Relaxed point defects in Li3AlGeSe5 (Pna21)

Each is one defect in a periodic cell, named by the atoms that it adds and removes. Nearby atoms may have rearranged, and its site needn't be the most stable one. Unless it was free, the lattice is the bulk crystal's, which may come from another functional.

One Se vacancy (Al8Ge8Li24Se39, charge +2), loosely relaxed in r2SCAN:
79
Lattice="-6.9871 0 6.5403 -6.9871 0 -6.5403 0 -20.6629 0" pbc="T T T"
Se -5.954 -16.641 -4.152
Se -5.689 -8.219 -4.216
Se -9.259 -2.279 -4.189
Se -9.278 -14.367 -4.142
Se -5.987 -12.393 -4.03
Se -9.36 -10.498 -4.015
Se -9.416 -6.195 -4.013
Se -5.959 -4.314 -4.037
Se -9.426 -18.53 -3.945
Ge -8.188 -12.346 -3.351
Li -4.769 -14.363 -3.281
Li -8.099 -8.389 -3.307
Al -4.725 -6.241 -3.303
Al -8.236 -4.273 -3.294
Li -4.47 -2.458 -3.278
Li -4.725 -10.363 -3.217
Li -8.59 -0.096 -3.194
Ge -4.378 -17.915 -3.092
Li -8.356 -16.444 -3.096
Li -12.754 -0.11 -1.06
Se -11.731 -18.442 -0.855
Se -4.779 -18.414 -0.867
Se -8.27 -12.478 -0.912
Se -1.278 -12.472 -0.916
Se -11.645 -6.314 -0.889
Se -4.656 -6.301 -0.889
Se -8.126 -4.051 -0.869
Se -1.175 -4.014 -0.889
Se -4.543 -14.507 -0.754
Se -11.637 -10.176 -0.789
Se -8.001 -8.208 -0.786
Se -1.013 -8.21 -0.776
Se -4.52 -2.055 -0.808
Se -1.07 -16.442 -0.7
Se -11.546 -14.47 -0.692
Se -4.641 -10.156 -0.735
Se -11.475 -2.166 -0.652
Se -8.119 -0.146 -0.747
Se -8.054 -16.418 -0.622
Se -1.188 -0.102 -0.504
Li -9.297 -18.636 -0.131
Al -12.73 -16.409 -0.104
Ge -12.78 -8.296 -0.112
Ge -5.805 -8.273 -0.094
Ge -9.239 -2.089 -0.086
Ge -2.319 -2.087 -0.07
Al -9.248 -14.429 0.03
Al -2.248 -14.44 -0.012
Li -12.859 -12.223 -0.001
Li -5.867 -12.243 -0.04
Li -9.239 -10.255 -0.006
Li -2.242 -10.246 0.026
Li -9.246 -6.212 -0.001
Li -2.252 -6.205 -0.003
Li -12.746 -4.235 -0.006
Li -5.704 -4.159 -0.013
Li -2.32 -18.601 0.088
Al -5.768 -16.352 0.052
Li -5.794 -0.188 0.216
Se -5.736 -8.187 2.335
Se -9.106 -2.147 2.348
Se -9.331 -14.398 2.442
Se -9.493 -18.636 2.498
Se -5.739 -16.559 2.462
Se -5.998 -12.504 2.474
Se -9.332 -10.525 2.502
Se -9.418 -6.124 2.523
Se -5.904 -4.253 2.526
Se -5.819 -20.481 2.731
Ge -8.184 -12.383 3.193
Li -8.141 -8.364 3.24
Al -4.723 -6.227 3.237
Al -8.193 -4.214 3.219
Ge -4.648 -18.533 3.26
Li -8.134 -16.473 3.274
Li -4.657 -14.376 3.329
Li -4.798 -10.402 3.252
Li -4.637 -2.167 3.326
Li -8.269 -0.013 3.542

One Se vacancy (Al8Ge8Li24Se39, charge -2), relaxed in r2SCAN:
79
Lattice="-6.9871 0 6.5403 -6.9871 0 -6.5403 0 -20.6629 0" pbc="T T T"
Se -5.657 -8.198 -4.194
Se -5.803 -16.61 -4.14
Se -9.324 -14.358 -4.142
Se -9.457 -18.454 -4.044
Se -5.957 -12.436 -4
Se -9.297 -10.467 -3.992
Se -9.342 -6.167 -3.99
Se -5.951 -4.305 -4.028
Se -9.295 -2.245 -3.896
Li -4.441 -2.298 -3.457
Ge -4.967 -18.954 -3.426
Li -8.159 -16.463 -3.252
Li -4.756 -14.508 -3.251
Ge -8.176 -12.384 -3.342
Li -8.071 -8.342 -3.289
Al -4.684 -6.18 -3.306
Li -8.426 -0.006 -3.293
Li -4.709 -10.382 -3.239
Al -8.227 -4.175 -3.186
Se -4.642 -1.825 -1.057
Li -12.744 -20.655 -1.042
Se -4.876 -18.483 -0.861
Se -11.668 -18.345 -0.87
Se -8.283 -12.492 -0.894
Se -1.309 -12.484 -0.9
Se -11.616 -6.324 -0.914
Se -4.627 -6.263 -0.886
Se -1.087 -16.403 -0.767
Se -11.651 -10.207 -0.751
Se -8 -8.237 -0.768
Se -8.114 -4.091 -0.795
Se -8.136 -0.087 -0.8
Se -8.095 -16.424 -0.692
Se -11.586 -14.481 -0.715
Se -4.597 -14.531 -0.702
Se -4.654 -10.174 -0.739
Se -1.022 -8.262 -0.744
Se -1.116 -20.592 -0.451
Se -11.516 -2.08 -0.423
Li -2.473 -18.563 -0.072
Ge -12.773 -8.288 -0.102
Ge -5.781 -8.247 -0.094
Li -5.634 -3.922 -0.147
Ge -2.367 -2.009 -0.072
Al -5.781 -16.512 -0.003
Al -12.794 -16.424 0.043
Al -9.291 -14.484 -0.006
Al -2.293 -14.493 -0.027
Li -12.869 -12.309 0.015
Li -5.86 -12.314 -0.014
Li -9.241 -10.288 0.023
Li -2.257 -10.299 0.047
Li -9.233 -6.21 -0.024
Li -2.181 -6.16 -0.015
Li -12.762 -4.22 -0.031
Ge -9.2 -2.023 -0.035
Li -9.292 -18.683 0.128
Li -5.792 -20.651 0.188
Se -5.861 -16.594 2.437
Se -9.32 -14.378 2.414
Se -5.693 -8.163 2.353
Se -5.798 -4.233 2.44
Se -8.969 -2.164 2.412
Se -5.962 -12.437 2.516
Se -9.293 -10.475 2.531
Se -9.397 -6.146 2.476
Se -9.618 -18.671 2.595
Se -5.772 -20.503 2.789
Li -8.33 -16.646 3.229
Ge -8.177 -12.393 3.192
Al -4.654 -6.171 3.2
Al -8.084 -4.253 3.213
Ge -4.646 -18.511 3.251
Li -4.743 -14.469 3.292
Li -4.731 -10.367 3.279
Li -8.116 -8.31 3.261
Li -8.273 -20.523 3.59
Li -4.625 -2.139 3.562
Se -8.065 -4.158 5.528

One Se vacancy (Al8Ge8Li24Se39, charge +1, atomic moments summing to 0.6 μB), relaxed in r2SCAN:
79
Lattice="-6.9871 0 6.5403 -6.9871 0 -6.5403 0 -20.6629 0" pbc="T T T"
Se -6.011 -16.807 -4.218
Se -9.329 -14.348 -4.177
Se -5.687 -8.208 -4.206
Se -9.233 -2.257 -4.172
Se -5.997 -12.404 -4.017
Se -9.358 -10.476 -4.011
Se -9.406 -6.181 -3.997
Se -5.938 -4.29 -4.013
Se -9.399 -18.472 -3.948
Li -4.898 -14.512 -3.375
Ge -8.21 -12.364 -3.375
Li -8.099 -8.387 -3.287
Al -4.719 -6.228 -3.292
Al -8.225 -4.248 -3.281
Li -4.465 -2.364 -3.278
Li -4.736 -10.38 -3.223
Li -8.536 -0.027 -3.226
Li -8.271 -16.386 -3.131
Ge -4.059 -17.438 -2.951
Li -12.733 -0.078 -1.085
Se -4.843 -18.456 -0.886
Se -11.713 -18.429 -0.873
Se -8.301 -12.487 -0.933
Se -1.294 -12.495 -0.928
Se -11.652 -6.322 -0.878
Se -4.667 -6.307 -0.875
Se -8.141 -4.05 -0.859
Se -1.173 -4.011 -0.881
Se -1.082 -16.452 -0.766
Se -4.572 -14.562 -0.786
Se -11.657 -10.193 -0.776
Se -8.014 -8.216 -0.762
Se -1.026 -8.217 -0.76
Se -4.518 -2.059 -0.783
Se -8.112 -0.149 -0.76
Se -11.564 -14.496 -0.699
Se -4.659 -10.174 -0.732
Se -8.049 -16.41 -0.64
Se -11.475 -2.16 -0.617
Se -1.177 -0.089 -0.485
Li -9.286 -18.604 -0.058
Al -2.275 -14.489 -0.06
Li -5.88 -12.315 -0.072
Ge -12.79 -8.307 -0.105
Ge -5.81 -8.288 -0.086
Ge -9.233 -2.062 -0.07
Ge -2.311 -2.064 -0.064
Al -12.761 -16.436 -0.044
Al -9.267 -14.46 0.014
Li -12.865 -12.286 0.002
Li -9.249 -10.285 0.004
Li -2.25 -10.28 0.025
Li -9.251 -6.206 0.013
Li -2.256 -6.193 0.004
Li -12.744 -4.225 0.006
Li -5.715 -4.149 -0.005
Li -2.428 -18.582 0.086
Al -5.75 -16.454 0.061
Li -5.755 -0.092 0.192
Se -5.726 -8.187 2.345
Se -9.353 -14.412 2.43
Se -9.079 -2.134 2.369
Se -9.528 -18.749 2.464
Se -5.748 -16.561 2.472
Se -6.015 -12.497 2.46
Se -9.34 -10.526 2.51
Se -9.408 -6.119 2.542
Se -5.888 -4.246 2.541
Se -5.75 -20.496 2.736
Li -8.165 -16.627 3.164
Ge -8.205 -12.412 3.184
Al -4.717 -6.22 3.244
Al -8.184 -4.196 3.23
Ge -4.616 -18.514 3.264
Li -4.696 -14.398 3.327
Li -4.793 -10.418 3.255
Li -8.138 -8.381 3.251
Li -4.611 -2.136 3.352
Li -8.216 -20.59 3.537

One Se vacancy (Al8Ge8Li24Se39, charge -1, atomic moments summing to 0.6 μB), relaxed in r2SCAN:
79
Lattice="-6.9871 0 6.5403 -6.9871 0 -6.5403 0 -20.6629 0" pbc="T T T"
Se -5.658 -8.194 -4.202
Se -5.801 -16.626 -4.134
Se -9.321 -14.352 -4.139
Se -9.456 -18.453 -4.043
Se -5.963 -12.448 -3.994
Se -9.297 -10.478 -3.995
Se -9.354 -6.159 -3.99
Se -5.938 -4.284 -4.017
Se -9.271 -2.229 -3.999
Ge -4.968 -18.959 -3.434
Li -4.448 -2.264 -3.427
Li -8.414 -20.646 -3.303
Ge -8.177 -12.39 -3.344
Li -8.074 -8.348 -3.292
Al -4.691 -6.186 -3.306
Li -8.156 -16.46 -3.245
Li -4.756 -14.523 -3.242
Li -4.717 -10.389 -3.24
Al -8.225 -4.173 -3.223
Li -12.729 -0.005 -1.064
Se -1.126 -4.077 -0.973
Se -4.584 -1.885 -0.964
Se -4.881 -18.498 -0.866
Se -11.673 -18.365 -0.866
Se -8.285 -12.491 -0.909
Se -1.31 -12.486 -0.913
Se -11.632 -6.319 -0.9
Se -4.642 -6.276 -0.879
Se -1.085 -16.415 -0.759
Se -7.991 -8.218 -0.763
Se -8.132 -4.067 -0.816
Se -8.115 -0.116 -0.802
Se -8.094 -16.429 -0.686
Se -11.585 -14.488 -0.709
Se -4.595 -14.539 -0.695
Se -11.648 -10.194 -0.747
Se -4.653 -10.163 -0.734
Se -1.015 -8.233 -0.742
Se -1.126 -20.641 -0.465
Se -11.497 -2.093 -0.458
Li -2.483 -18.567 -0.07
Ge -12.773 -8.287 -0.101
Ge -5.782 -8.255 -0.092
Li -5.66 -3.973 -0.106
Ge -9.205 -2.023 -0.056
Ge -2.345 -1.996 -0.076
Al -5.779 -16.52 0
Al -12.789 -16.432 0.048
Al -9.289 -14.486 -0.01
Al -2.291 -14.498 -0.032
Li -12.865 -12.313 0.013
Li -5.859 -12.322 -0.015
Li -9.231 -10.284 0.021
Li -2.247 -10.289 0.04
Li -9.239 -6.196 -0.009
Li -2.197 -6.146 -0.011
Li -12.77 -4.21 -0.023
Li -9.286 -18.684 0.125
Li -5.772 -20.647 0.21
Se -5.692 -8.165 2.341
Se -5.864 -16.603 2.44
Se -9.318 -14.37 2.417
Se -8.992 -2.139 2.379
Se -5.968 -12.446 2.521
Se -9.297 -10.487 2.533
Se -9.391 -6.125 2.502
Se -5.818 -4.225 2.477
Se -9.617 -18.673 2.593
Se -5.761 -20.508 2.791
Li -8.332 -16.644 3.233
Ge -8.178 -12.398 3.192
Al -4.667 -6.177 3.208
Al -8.111 -4.215 3.219
Ge -4.643 -18.504 3.256
Li -4.744 -14.48 3.3
Li -4.734 -10.377 3.28
Li -8.117 -8.323 3.259
Li -4.605 -2.12 3.515
Li -8.259 -20.513 3.551

One Li vacancy (Al8Ge8Li23Se40, charge -1), loosely relaxed in r2SCAN:
79
Lattice="-6.9871 0 6.5403 -6.9871 0 -6.5403 0 -20.6629 0" pbc="T T T"
Se -5.677 -8.155 -4.196
Se -9.233 -2.196 -4.2
Se -5.782 -16.634 -4.135
Se -9.28 -14.371 -4.135
Se -5.954 -4.238 -4.083
Se -5.796 -20.519 -4.044
Se -9.435 -18.549 -3.997
Se -5.942 -12.443 -4.003
Se -9.289 -10.482 -3.998
Se -9.431 -6.122 -3.985
Ge -4.666 -18.643 -3.361
Li -4.626 -2.095 -3.371
Li -8.195 -16.522 -3.253
Li -4.709 -14.484 -3.253
Ge -8.158 -12.377 -3.349
Li -8.097 -8.284 -3.285
Al -4.749 -6.112 -3.317
Al -8.191 -4.177 -3.305
Li -8.225 -0.02 -3.276
Li -4.734 -10.333 -3.233
Se -11.786 -18.527 -0.91
Se -4.803 -18.526 -0.918
Se -8.285 -12.494 -0.909
Se -1.293 -12.493 -0.908
Se -4.638 -6.286 -0.882
Se -11.817 -6.18 -0.85
Se -8.133 -4.039 -0.884
Se -1.028 -3.955 -0.869
Se -4.504 -2.136 -0.817
Se -8.194 -0.177 -0.761
Se -8.06 -16.457 -0.712
Se -1.072 -16.459 -0.713
Se -11.556 -14.554 -0.71
Se -4.565 -14.551 -0.71
Se -4.715 -10.15 -0.718
Se -11.65 -10.13 -0.746
Se -8.029 -8.152 -0.737
Se -1.054 -8.23 -0.724
Se -1.196 -0.135 -0.694
Se -11.526 -2.337 -0.645
Ge -12.794 -8.212 -0.1
Ge -5.816 -8.212 -0.067
Ge -9.326 -2.093 -0.094
Ge -2.3 -2.094 -0.109
Li -9.355 -18.717 -0.006
Li -2.384 -18.696 0.01
Al -12.74 -16.52 -0.017
Al -5.752 -16.517 -0.025
Al -9.25 -14.502 -0.021
Al -2.257 -14.502 -0.022
Li -12.831 -12.269 -0.007
Li -5.862 -12.302 0.007
Li -2.29 -10.272 0.021
Li -9.238 -10.238 0.006
Li -9.371 -6.104 -0.014
Li -2.175 -6.092 -0.007
Li -5.742 -4.147 -0.025
Li -12.715 -0.193 -0.05
Li -5.771 -0.117 0.013
Se -5.789 -16.64 2.4
Se -9.28 -14.37 2.407
Se -5.712 -8.137 2.365
Se -9.154 -2.139 2.352
Se -5.781 -20.537 2.546
Se -9.437 -18.554 2.533
Se -5.944 -12.446 2.545
Se -9.296 -10.483 2.533
Se -5.92 -4.206 2.492
Se -9.419 -6.074 2.553
Ge -4.661 -18.634 3.194
Ge -8.16 -12.374 3.193
Li -8.206 -20.64 3.339
Li -8.202 -16.526 3.286
Li -4.711 -14.491 3.288
Li -4.733 -10.332 3.292
Li -8.141 -8.269 3.28
Al -4.734 -6.125 3.282
Al -8.2 -4.135 3.271
Li -4.631 -2.066 3.382

One Al vacancy (Al7Ge8Li24Se40, charge -3), loosely relaxed in r2SCAN:
79
Lattice="-6.9871 0 6.5403 -6.9871 0 -6.5403 0 -20.6629 0" pbc="T T T"
Se -5.805 -16.774 -4.304
Se -9.369 -14.316 -4.161
Se -5.686 -8.174 -4.166
Se -9.185 -2.173 -4.166
Se -5.963 -12.467 -4.055
Se -5.732 -20.567 -3.952
Se -9.441 -18.591 -4.047
Se -9.276 -10.46 -3.981
Se -9.393 -6.13 -3.975
Se -5.903 -4.219 -3.984
Li -8.12 -16.533 -3.352
Li -4.79 -14.674 -3.386
Ge -8.163 -12.431 -3.353
Li -8.139 -20.558 -3.29
Ge -4.709 -18.521 -3.333
Li -4.704 -10.455 -3.286
Al -4.722 -6.171 -3.283
Al -8.21 -4.151 -3.286
Li -4.567 -1.949 -3.26
Li -8.102 -8.377 -3.244
Se -11.902 -18.391 -1.003
Se -4.79 -18.507 -0.878
Se -8.146 -12.458 -0.929
Se -1.381 -12.478 -0.929
Se -11.663 -6.298 -0.859
Se -4.705 -6.278 -0.852
Se -8.184 -4.028 -0.866
Se -1.191 -4.046 -0.862
Se -8.082 -16.401 -0.773
Se -4.65 -14.534 -0.78
Se -1.077 -16.373 -0.665
Se -11.501 -14.457 -0.69
Se -11.706 -10.22 -0.703
Se -4.643 -10.156 -0.746
Se -8.025 -8.22 -0.706
Se -1.036 -8.195 -0.726
Se -11.53 -2.11 -0.698
Se -4.505 -2.129 -0.742
Se -8.208 -0.115 -0.734
Se -1.132 -0.147 -0.708
Al -2.337 -14.597 -0.104
Al -9.315 -14.433 -0.107
Li -12.886 -12.528 -0.052
Ge -12.792 -8.307 -0.077
Ge -5.804 -8.299 -0.07
Ge -9.309 -1.999 -0.082
Ge -2.294 -2 -0.079
Li -5.755 -20.657 0.003
Li -9.576 -18.493 -0.016
Li -2.346 -18.431 -0.035
Al -5.808 -16.504 -0.032
Li -5.794 -12.405 0.018
Li -9.252 -10.385 0.01
Li -9.25 -6.17 0.023
Li -2.282 -6.168 0.02
Li -12.757 -4.139 0.011
Li -5.774 -4.113 0.021
Li -12.625 -20.522 0.063
Li -2.226 -10.316 0.061
Se -5.794 -16.689 2.357
Se -9.274 -14.365 2.368
Se -5.677 -8.186 2.376
Se -9.154 -2.167 2.367
Se -5.778 -20.589 2.472
Se -9.449 -18.569 2.548
Se -5.961 -12.466 2.543
Se -9.277 -10.481 2.518
Se -9.4 -6.129 2.569
Se -5.9 -4.228 2.56
Ge -8.184 -12.441 3.203
Li -8.143 -20.541 3.295
Ge -4.646 -18.675 3.277
Li -4.693 -10.467 3.313
Li -8.11 -8.395 3.28
Al -4.713 -6.178 3.255
Al -8.208 -4.157 3.26
Li -4.613 -1.934 3.309
Li -8.196 -16.541 3.418
Li -4.747 -14.57 3.43

One Al vacancy (Al7Ge8Li24Se40, charge -2, atomic moments summing to 0.6 μB), loosely relaxed in r2SCAN:
79
Lattice="-6.9871 0 6.5403 -6.9871 0 -6.5403 0 -20.6629 0" pbc="T T T"
Se -5.777 -16.76 -4.406
Se -5.682 -8.175 -4.17
Se -9.176 -2.162 -4.167
Se -9.396 -18.581 -4.059
Se -9.381 -14.333 -4.146
Se -5.732 -20.533 -3.996
Se -5.985 -12.469 -4.021
Se -9.293 -10.464 -3.981
Se -9.392 -6.126 -3.97
Se -5.899 -4.214 -3.98
Ge -4.702 -18.519 -3.357
Li -8.101 -16.508 -3.371
Li -4.805 -14.64 -3.38
Ge -8.196 -12.425 -3.352
Li -8.137 -20.575 -3.263
Li -4.716 -10.44 -3.266
Al -4.718 -6.167 -3.284
Al -8.206 -4.15 -3.285
Li -4.575 -1.944 -3.262
Li -8.101 -8.364 -3.247
Se -11.845 -18.323 -1.011
Se -4.79 -18.494 -0.907
Se -8.268 -12.498 -0.92
Se -1.375 -12.488 -0.923
Se -11.662 -6.312 -0.854
Se -4.695 -6.293 -0.854
Se -8.175 -4.018 -0.863
Se -1.186 -4.037 -0.856
Se -8.071 -16.442 -0.788
Se -4.65 -14.531 -0.789
Se -11.534 -14.547 -0.697
Se -11.704 -10.22 -0.709
Se -4.678 -10.188 -0.73
Se -8.03 -8.216 -0.71
Se -1.041 -8.201 -0.725
Se -11.522 -2.097 -0.696
Se -4.505 -2.117 -0.735
Se -8.191 -0.113 -0.714
Se -1.138 -0.146 -0.73
Se -1.092 -16.38 -0.631
Al -2.355 -14.559 -0.072
Al -9.298 -14.523 -0.059
Ge -12.799 -8.306 -0.073
Ge -5.809 -8.299 -0.072
Ge -9.302 -2.006 -0.072
Ge -2.291 -2.006 -0.076
Li -5.747 -20.66 0.02
Li -12.629 -20.513 0.012
Li -9.523 -18.554 -0.008
Li -2.342 -18.514 -0.035
Al -5.793 -16.506 -0.045
Li -12.902 -12.505 -0.023
Li -5.866 -12.403 0.02
Li -9.262 -10.346 0.013
Li -9.244 -6.162 0.029
Li -2.276 -6.165 0.027
Li -12.746 -4.14 0.014
Li -5.761 -4.121 0.027
Li -2.252 -10.307 0.051
Se -5.774 -16.684 2.339
Se -9.282 -14.397 2.398
Se -5.681 -8.181 2.37
Se -9.151 -2.159 2.372
Se -5.756 -20.552 2.508
Se -9.288 -10.498 2.523
Se -9.435 -18.513 2.56
Se -5.961 -12.487 2.565
Se -9.396 -6.123 2.572
Se -5.896 -4.223 2.568
Ge -8.189 -12.439 3.203
Li -8.155 -20.542 3.279
Ge -4.598 -18.649 3.257
Li -4.718 -10.438 3.304
Li -8.113 -8.386 3.276
Al -4.712 -6.176 3.259
Al -8.204 -4.155 3.264
Li -4.606 -1.946 3.308
Li -8.124 -16.52 3.407
Li -4.768 -14.597 3.378

One Ge vacancy (Al8Ge7Li24Se40, charge -4), loosely relaxed in r2SCAN:
79
Lattice="-6.9871 0 6.5403 -6.9871 0 -6.5403 0 -20.6629 0" pbc="T T T"
Se -6.057 -16.347 -4.332
Se -9.139 -2.221 -4.179
Se -9.304 -6.126 -4.115
Se -6.086 -12.311 -3.959
Se -9.397 -10.346 -3.954
Se -5.623 -8.146 -4.025
Se -5.814 -4.283 -3.969
Se -5.779 -0.056 -4.01
Se -9.452 -18.547 -3.902
Ge -8.322 -12.302 -3.359
Ge -4.736 -18.588 -3.322
Li -8.318 -16.401 -3.325
Li -4.927 -14.428 -3.318
Al -8.131 -4.237 -3.323
Li -4.589 -2.071 -3.27
Li -8.132 -0.006 -3.273
Li -7.993 -8.243 -3.189
Li -4.851 -10.264 -3.086
Al -4.668 -6.262 -3.128
Se -1.447 -12.561 -0.984
Se -12.259 -10.257 -0.956
Se -11.885 -18.388 -0.871
Se -1.276 -16.47 -0.855
Se -11.685 -14.468 -0.851
Se -8.564 -12.358 -0.921
Se -11.54 -6.153 -0.929
Se -8.079 -4.008 -0.883
Se -8.15 -16.364 -0.759
Se -4.751 -14.547 -0.758
Se -1.106 -4.064 -0.845
Se -11.431 -2.005 -0.756
Se -8.032 -8.13 -0.667
Se -4.467 -6.31 -0.728
Se -4.462 -2.123 -0.722
Se -8.09 -0.138 -0.732
Se -1.181 -0.136 -0.716
Se -4.834 -18.508 -0.573
Se -4.719 -10.18 -0.607
Li -6.089 -12.284 -0.155
Al -12.961 -16.365 -0.079
Al -9.412 -14.457 -0.086
Al -2.448 -14.54 -0.112
Ge -2.234 -2.095 -0.081
Ge -9.223 -2.033 -0.085
Li -9.403 -18.648 -0.036
Li -13.03 -12.394 0.02
Li -9.819 -9.937 -0.005
Ge -5.786 -8.178 -0.034
Li -5.655 -4.192 -0.009
Li -12.587 -4.084 -0.05
Li -12.743 -20.657 0.1
Li -2.431 -18.676 0.119
Al -5.855 -16.54 0.057
Li -2.257 -10.334 0.051
Li -9.283 -6.075 0.069
Li -5.71 -0.056 0.138
Li -13.305 -7.215 0.373
Se -9.495 -14.38 2.339
Se -2.483 -14.275 2.313
Se -9.375 -18.647 2.414
Se -6.161 -12.461 2.362
Se -5.667 -8.051 2.372
Se -9.146 -2.206 2.359
Se -5.883 -16.566 2.46
Se -9.49 -10.467 2.496
Se -5.848 -4.175 2.503
Se -5.776 -20.578 2.625
Se -9.327 -6.143 2.649
Li -8.347 -16.577 3.145
Ge -8.352 -12.392 3.105
Li -4.894 -10.388 3.138
Ge -4.723 -18.595 3.233
Li -4.852 -14.396 3.197
Li -8.215 -20.621 3.289
Li -8.058 -8.433 3.275
Al -4.558 -6.068 3.303
Al -8.121 -4.181 3.283
Li -4.547 -2.029 3.262
Se -7.339 -9.006 5.64

One Ge vacancy (Al8Ge7Li24Se40, charge -2), loosely relaxed in r2SCAN:
79
Lattice="-6.9871 0 6.5403 -6.9871 0 -6.5403 0 -20.6629 0" pbc="T T T"
Li -6.745 -6.997 -6.155
Se -5.593 -8.12 -4.169
Se -9.087 -2.201 -4.207
Se -5.859 -16.674 -4.135
Se -9.385 -14.368 -4.144
Se -9.284 -6.141 -4.094
Se -5.804 -20.56 -3.974
Se -9.469 -18.569 -3.989
Se -9.372 -10.428 -3.959
Se -5.806 -4.268 -4.012
Se -6.057 -12.435 -3.919
Ge -4.702 -18.639 -3.339
Li -8.283 -16.483 -3.264
Li -4.813 -14.478 -3.26
Ge -8.288 -12.345 -3.296
Al -8.112 -4.242 -3.347
Li -4.562 -2.093 -3.3
Li -8.222 -20.651 -3.209
Li -4.788 -10.288 -3.159
Li -7.963 -8.327 -3.168
Al -4.629 -6.253 -3.187
Se -12.465 -10.123 -0.954
Se -11.812 -18.498 -0.91
Se -4.821 -18.493 -0.903
Se -1.426 -12.565 -0.934
Se -8.6 -12.383 -0.897
Se -11.583 -6.229 -0.906
Se -1.077 -4.086 -0.873
Se -8.009 -3.943 -0.914
Se -4.413 -6.351 -0.804
Se -4.424 -2.143 -0.759
Se -11.393 -2.005 -0.777
Se -1.166 -16.497 -0.694
Se -8.134 -16.419 -0.725
Se -11.674 -14.555 -0.701
Se -4.682 -14.545 -0.718
Se -4.765 -10.178 -0.668
Se -8.026 -8.084 -0.672
Se -1.139 -0.16 -0.73
Se -8.093 -0.075 -0.693
Li -6.159 -12.182 -0.06
Ge -5.798 -8.168 -0.066
Li -12.552 -4.093 -0.075
Ge -2.202 -2.134 -0.101
Ge -9.187 -2.027 -0.087
Li -2.393 -18.728 0.014
Li -9.38 -18.646 -0.006
Al -12.83 -16.51 -0.024
Al -5.834 -16.493 -0.026
Al -9.351 -14.457 -0.013
Al -2.381 -14.521 -0.021
Li -2.34 -10.316 0.041
Li -9.231 -5.978 -0.016
Li -5.58 -4.255 -0.017
Li -5.676 -0.099 0.016
Li -13.018 -12.318 0.071
Li -12.72 -0.048 0.053
Li -11.1 -8.478 0.278
Se -9.443 -10.61 2.337
Se -5.634 -8.096 2.34
Se -9.113 -2.204 2.344
Se -5.848 -16.669 2.405
Se -9.398 -14.455 2.409
Se -6.102 -12.566 2.444
Se -5.792 -20.559 2.537
Se -9.477 -18.584 2.537
Se -5.808 -4.206 2.502
Se -9.312 -6.132 2.557
Li -8.091 -8.5 3.119
Ge -4.701 -18.643 3.191
Ge -8.304 -12.41 3.151
Li -4.872 -10.426 3.172
Al -8.087 -4.219 3.245
Li -4.531 -2.064 3.22
Li -8.264 -16.535 3.305
Li -4.796 -14.485 3.304
Al -4.562 -6.147 3.295
Li -8.216 -0.004 3.305
Se -7.555 -8.887 5.56

One Ge vacancy (Al8Ge7Li24Se40, charge -1, atomic moments summing to 0.6 μB), loosely relaxed in r2SCAN:
79
Lattice="-6.9871 0 6.5403 -6.9871 0 -6.5403 0 -20.6629 0" pbc="T T T"
Li -6.727 -6.841 -6.159
Se -5.591 -8.136 -4.237
Se -9.083 -2.202 -4.216
Se -5.859 -16.67 -4.133
Se -9.394 -14.357 -4.12
Se -9.264 -6.138 -4.102
Se -5.805 -20.56 -3.974
Se -9.476 -18.562 -3.996
Se -9.307 -10.401 -3.964
Se -5.807 -4.292 -4.041
Se -6.046 -12.456 -3.923
Ge -4.702 -18.641 -3.34
Li -8.279 -16.496 -3.259
Ge -8.274 -12.357 -3.287
Al -8.104 -4.223 -3.349
Li -4.559 -2.082 -3.307
Li -8.225 -20.643 -3.211
Li -4.81 -14.505 -3.231
Al -4.639 -6.262 -3.215
Li -4.855 -10.305 -3.139
Li -7.956 -8.29 -3.149
Se -11.818 -18.51 -0.912
Se -4.82 -18.493 -0.906
Se -1.445 -12.604 -0.891
Se -8.59 -12.375 -0.886
Se -12.545 -10.18 -0.909
Se -11.59 -6.251 -0.939
Se -1.073 -4.113 -0.876
Se -7.994 -3.938 -0.924
Se -4.431 -6.389 -0.827
Se -4.416 -2.163 -0.77
Se -11.377 -2.004 -0.787
Se -1.173 -16.516 -0.693
Se -8.146 -16.427 -0.72
Se -11.67 -14.578 -0.71
Se -4.704 -14.544 -0.684
Se -1.121 -0.19 -0.742
Se -8.077 -0.074 -0.697
Se -4.83 -10.207 -0.645
Se -8.063 -8.092 -0.64
Ge -5.826 -8.177 -0.061
Li -12.532 -4.074 -0.101
Ge -2.198 -2.144 -0.108
Ge -9.175 -2.016 -0.093
Li -2.393 -18.768 0.009
Li -9.39 -18.669 -0.004
Al -12.835 -16.534 -0.018
Al -5.849 -16.515 -0.018
Al -2.404 -14.576 0.002
Al -9.349 -14.464 -0.034
Li -6.155 -12.247 0
Li -9.232 -5.938 -0.043
Li -5.57 -4.257 -0.034
Li -5.66 -0.108 0.009
Li -13.056 -12.49 0.081
Li -2.44 -10.435 0.054
Li -12.712 -0.057 0.06
Li -10.989 -8.421 0.247
Se -5.619 -8.07 2.349
Se -9.113 -2.196 2.339
Se -5.866 -16.673 2.407
Se -9.394 -14.387 2.4
Se -5.797 -20.555 2.525
Se -9.479 -18.569 2.535
Se -9.413 -10.497 2.537
Se -9.323 -6.103 2.539
Se -5.807 -4.187 2.488
Se -6.081 -12.487 2.552
Li -8.066 -8.329 2.955
Li -4.786 -10.356 3.052
Ge -4.705 -18.645 3.19
Ge -8.302 -12.392 3.21
Al -8.083 -4.189 3.248
Li -4.526 -2.032 3.214
Li -8.217 -20.654 3.295
Li -8.279 -16.519 3.3
Li -4.812 -14.508 3.296
Al -4.541 -6.097 3.264
Se -7.543 -9.006 5.59
